Relaxed structures: Pnma PbCl2(001) on Immm Rb2PtS2(001)

4 cells of PbCl2(001) on 5 of Rb2PtS2(001), with [100] along [010]; the film is strained by +0.6% and −4.0% in the plane and +1.6% along its normal. The learned potential PET-MAD placed the film on the substrate, for up to three pairs of terminations. DFT then relaxed up to 6 Å on each side of the interface, with the rest of the substrate held and the rest of the film rigid, and the same atoms of each slab alone.

The interface (64 Cl, 32 Pb, 25 Pt, 50 Rb and 50 S atoms), relaxed in r2SCAN+rVV10:
221
Lattice="0 7.2623 0 -18.2075 0 0 0 0 56" pbc="T T F"
Rb -16.387 3.635 6.949
Rb -12.746 3.635 6.949
Rb -9.104 3.635 6.949
Rb -5.463 3.635 6.949
Rb -1.821 3.635 6.949
Pt -16.393 0.001 8.612
Pt -12.752 0.001 8.612
Pt -9.11 0.001 8.612
Pt -5.469 0.001 8.612
Pt -1.827 0.001 8.612
S -14.571 1.522 8.611
S -10.929 1.522 8.611
S -7.288 1.522 8.611
S -3.646 1.522 8.611
S -0.005 1.522 8.611
S -14.573 5.741 8.611
S -10.932 5.741 8.611
S -7.291 5.741 8.611
S -3.649 5.741 8.611
S -0.008 5.741 8.611
Rb -16.393 3.631 10.567
Rb -12.752 3.631 10.567
Rb -9.111 3.631 10.567
Rb -5.469 3.631 10.567
Rb -1.828 3.631 10.567
Rb -14.565 7.261 11.646
Rb -10.923 7.261 11.646
Rb -7.282 7.261 11.646
Rb -3.64 7.261 11.646
Rb 0.001 7.261 11.646
S -16.387 2.104 13.546
S -12.745 2.104 13.546
S -9.104 2.104 13.546
S -5.462 2.104 13.546
S -1.821 2.104 13.546
Pt -14.566 3.631 13.546
Pt -10.925 3.631 13.546
Pt -7.283 3.631 13.546
Pt -3.642 3.631 13.546
Pt 0 3.631 13.546
S -16.387 5.158 13.546
S -12.745 5.158 13.546
S -9.104 5.158 13.546
S -5.462 5.158 13.546
S -1.821 5.158 13.546
Rb -14.566 0 15.423
Rb -10.925 0 15.423
Rb -7.283 0 15.423
Rb -3.642 0 15.423
Rb 0 0 15.423
Rb -16.387 3.631 16.564
Rb -12.745 3.631 16.564
Rb -9.104 3.631 16.564
Rb -5.462 3.631 16.564
Rb -1.821 3.631 16.564
Pt -16.387 0 18.442
Pt -12.745 0 18.442
Pt -9.104 0 18.442
Pt -5.462 0 18.442
Pt -1.821 0 18.442
S -14.566 1.527 18.442
S -10.925 1.527 18.442
S -7.283 1.527 18.442
S -3.642 1.527 18.442
S 0 1.527 18.442
S -14.566 5.736 18.442
S -10.925 5.736 18.442
S -7.283 5.736 18.442
S -3.642 5.736 18.442
S 0 5.736 18.442
Rb -16.387 3.631 20.319
Rb -12.745 3.631 20.319
Rb -9.104 3.631 20.319
Rb -5.462 3.631 20.319
Rb -1.821 3.631 20.319
Rb -14.566 0 21.46
Rb -10.925 0 21.46
Rb -7.283 0 21.46
Rb -3.642 0 21.46
Rb 0 0 21.46
S -16.387 2.104 23.337
S -12.745 2.104 23.337
S -9.104 2.104 23.337
S -5.462 2.104 23.337
S -1.821 2.104 23.337
Pt -14.566 3.631 23.337
Pt -10.925 3.631 23.337
Pt -7.283 3.631 23.337
Pt -3.642 3.631 23.337
Pt 0 3.631 23.337
S -16.387 5.158 23.337
S -12.745 5.158 23.337
S -9.104 5.158 23.337
S -5.462 5.158 23.337
S -1.821 5.158 23.337
Rb -18.157 0.004 25.188
Rb -7.329 0.004 25.191
Rb -14.543 7.242 25.219
Rb -10.943 7.242 25.219
Rb -3.64 0.007 25.252
Rb -16.357 3.651 26.332
Rb -9.117 3.651 26.333
Rb -5.468 3.636 26.352
Rb -1.801 3.636 26.35
Rb -12.737 3.665 26.363
S -14.557 1.499 28.105
S -10.914 1.499 28.107
Pt -16.373 0.003 28.214
Pt -9.098 0.003 28.217
S -7.253 1.526 28.179
S -0.011 1.525 28.172
S -7.257 5.774 28.222
S -0.006 5.774 28.219
Pt -12.736 7.248 28.227
Pt -5.473 0.019 28.331
Pt -1.789 0.019 28.327
S -14.564 5.741 28.292
S -10.908 5.742 28.291
S -3.632 5.718 28.334
S -3.631 1.594 28.49
Rb -16.314 3.516 29.935
Rb -9.155 3.526 29.935
Rb -12.734 3.356 30.034
Rb -5.613 3.827 30.193
Rb -1.646 3.823 30.186
Pb -3.622 0.027 30.721
Cl -5.834 1.533 32.194
Cl -1.395 1.533 32.189
Cl -14.93 1.713 32.184
Cl -10.508 1.711 32.185
Cl -3.617 4.235 32.711
Cl -17.358 4.169 32.801
Cl -8.079 4.168 32.795
Pb -17.438 7.122 32.941
Pb -8 7.122 32.94
Pb -12.718 7.203 32.854
Cl -12.717 4.252 33.017
Cl -15.032 6.286 34.346
Cl -10.404 6.286 34.347
Cl -5.885 6.239 34.401
Cl -1.346 6.24 34.401
Pb -5.674 3.304 34.544
Pb -1.556 3.303 34.541
Pb -15.069 3.362 34.55
Pb -10.367 3.361 34.549
Cl -12.717 1.448 35.175
Cl -17.3 1.476 35.19
Cl -8.136 1.476 35.189
Cl -3.614 1.502 35.232
Cl -17.224 5.078 36.734
Cl -12.718 5.08 36.709
Cl -8.212 5.078 36.735
Cl -3.614 5.062 36.705
Pb -14.994 6.973 37.322
Pb -10.443 6.973 37.322
Pb -5.891 6.973 37.322
Pb -1.339 6.973 37.322
Cl -14.993 2.666 37.531
Cl -10.442 2.666 37.531
Cl -5.89 2.666 37.531
Cl -1.338 2.666 37.531
Cl -17.271 0.557 38.919
Cl -12.72 0.557 38.919
Cl -8.168 0.557 38.919
Cl -3.616 0.557 38.919
Pb -17.269 3.512 39.128
Pb -12.717 3.512 39.128
Pb -8.165 3.512 39.128
Pb -3.614 3.512 39.128
Cl -14.993 5.406 39.741
Cl -10.441 5.406 39.741
Cl -5.889 5.406 39.741
Cl -1.337 5.406 39.741
Cl -14.993 1.772 41.307
Cl -10.441 1.772 41.307
Cl -5.889 1.772 41.307
Cl -1.337 1.772 41.307
Pb -17.269 7.141 41.918
Pb -12.717 7.141 41.918
Pb -8.166 7.141 41.918
Pb -3.614 7.141 41.918
Cl -17.267 4.187 42.129
Cl -12.716 4.187 42.129
Cl -8.164 4.187 42.129
Cl -3.612 4.187 42.129
Cl -14.994 6.3 43.517
Cl -10.443 6.3 43.517
Cl -5.891 6.3 43.517
Cl -1.339 6.3 43.517
Pb -14.993 3.342 43.726
Pb -10.441 3.342 43.726
Pb -5.889 3.342 43.726
Pb -1.337 3.342 43.726
Cl -17.268 1.469 44.331
Cl -12.716 1.469 44.331
Cl -8.164 1.469 44.331
Cl -3.612 1.469 44.331
Cl -17.27 5.042 45.917
Cl -12.718 5.042 45.917
Cl -8.166 5.042 45.917
Cl -3.614 5.042 45.917
Cl -14.995 2.586 46.712
Cl -10.443 2.586 46.712
Cl -5.891 2.586 46.712
Cl -1.34 2.586 46.712
Pb -14.995 6.949 46.706
Pb -10.443 6.949 46.706
Pb -5.891 6.949 46.706
Pb -1.339 6.949 46.706
Pb -17.271 3.522 48.2
Pb -12.719 3.522 48.2
Pb -8.167 3.522 48.2
Pb -3.615 3.522 48.2
Cl -17.27 0.507 48.284
Cl -12.718 0.507 48.284
Cl -8.166 0.507 48.284
Cl -3.615 0.507 48.284
Cl -14.995 5.19 48.985
Cl -10.444 5.19 48.985
Cl -5.892 5.19 48.985
Cl -1.34 5.19 48.985

The strained slab of Pnma PbCl2(001) alone (64 Cl and 32 Pb atoms), relaxed in r2SCAN+rVV10:
96
Lattice="0 7.2623 0 -18.2075 0 0 0 0 30.24" pbc="T T F"
Cl -14.985 1.519 6.658
Cl -10.435 1.517 6.659
Cl -5.885 1.518 6.659
Cl -1.333 1.519 6.659
Cl -17.264 4.095 7.357
Cl -12.711 4.094 7.358
Cl -8.159 4.091 7.354
Cl -3.608 4.098 7.359
Pb -17.263 7.111 7.444
Pb -12.711 7.11 7.445
Pb -8.16 7.107 7.443
Pb -3.607 7.113 7.446
Pb -14.99 3.277 8.942
Pb -10.435 3.276 8.941
Pb -5.885 3.276 8.941
Pb -1.333 3.277 8.941
Cl -14.988 6.177 8.932
Cl -10.436 6.173 8.932
Cl -5.882 6.177 8.932
Cl -1.331 6.177 8.932
Cl -17.265 1.365 9.731
Cl -12.711 1.368 9.729
Cl -8.158 1.362 9.729
Cl -3.607 1.367 9.733
Cl -17.263 5.045 11.312
Cl -12.709 5.046 11.31
Cl -8.158 5.045 11.313
Cl -3.608 5.044 11.312
Pb -14.988 6.921 11.918
Pb -10.436 6.921 11.918
Pb -5.884 6.921 11.918
Pb -1.332 6.921 11.918
Cl -14.987 2.614 12.127
Cl -10.435 2.614 12.127
Cl -5.883 2.614 12.127
Cl -1.331 2.614 12.127
Cl -17.265 0.504 13.515
Cl -12.713 0.504 13.515
Cl -8.161 0.504 13.515
Cl -3.609 0.504 13.515
Pb -17.262 3.46 13.725
Pb -12.711 3.46 13.725
Pb -8.159 3.46 13.725
Pb -3.607 3.46 13.725
Cl -14.986 5.354 14.338
Cl -10.434 5.354 14.338
Cl -5.882 5.354 14.338
Cl -1.33 5.354 14.338
Cl -14.986 1.72 15.904
Cl -10.434 1.72 15.904
Cl -5.882 1.72 15.904
Cl -1.331 1.72 15.904
Pb -17.263 7.089 16.514
Pb -12.711 7.089 16.514
Pb -8.159 7.089 16.514
Pb -3.607 7.089 16.514
Cl -17.261 4.135 16.726
Cl -12.709 4.135 16.726
Cl -8.157 4.135 16.726
Cl -3.605 4.135 16.726
Cl -14.988 6.248 18.114
Cl -10.436 6.248 18.114
Cl -5.884 6.248 18.114
Cl -1.332 6.248 18.114
Pb -14.986 3.29 18.323
Pb -10.434 3.29 18.323
Pb -5.883 3.29 18.323
Pb -1.331 3.29 18.323
Cl -17.261 1.417 18.928
Cl -12.709 1.417 18.928
Cl -8.157 1.417 18.928
Cl -3.605 1.417 18.928
Cl -17.263 4.99 20.514
Cl -12.711 4.99 20.514
Cl -8.159 4.99 20.514
Cl -3.607 4.99 20.514
Cl -14.989 2.534 21.308
Cl -10.437 2.534 21.308
Cl -5.885 2.534 21.308
Cl -1.333 2.534 21.308
Pb -14.989 6.897 21.302
Pb -10.437 6.897 21.302
Pb -5.885 6.897 21.302
Pb -1.333 6.897 21.302
Pb -17.264 3.47 22.796
Pb -12.712 3.47 22.796
Pb -8.161 3.47 22.796
Pb -3.609 3.47 22.796
Cl -17.264 0.455 22.881
Cl -12.712 0.455 22.881
Cl -8.16 0.455 22.881
Cl -3.608 0.455 22.881
Cl -14.989 5.138 23.582
Cl -10.437 5.138 23.582
Cl -5.885 5.138 23.582
Cl -1.333 5.138 23.582
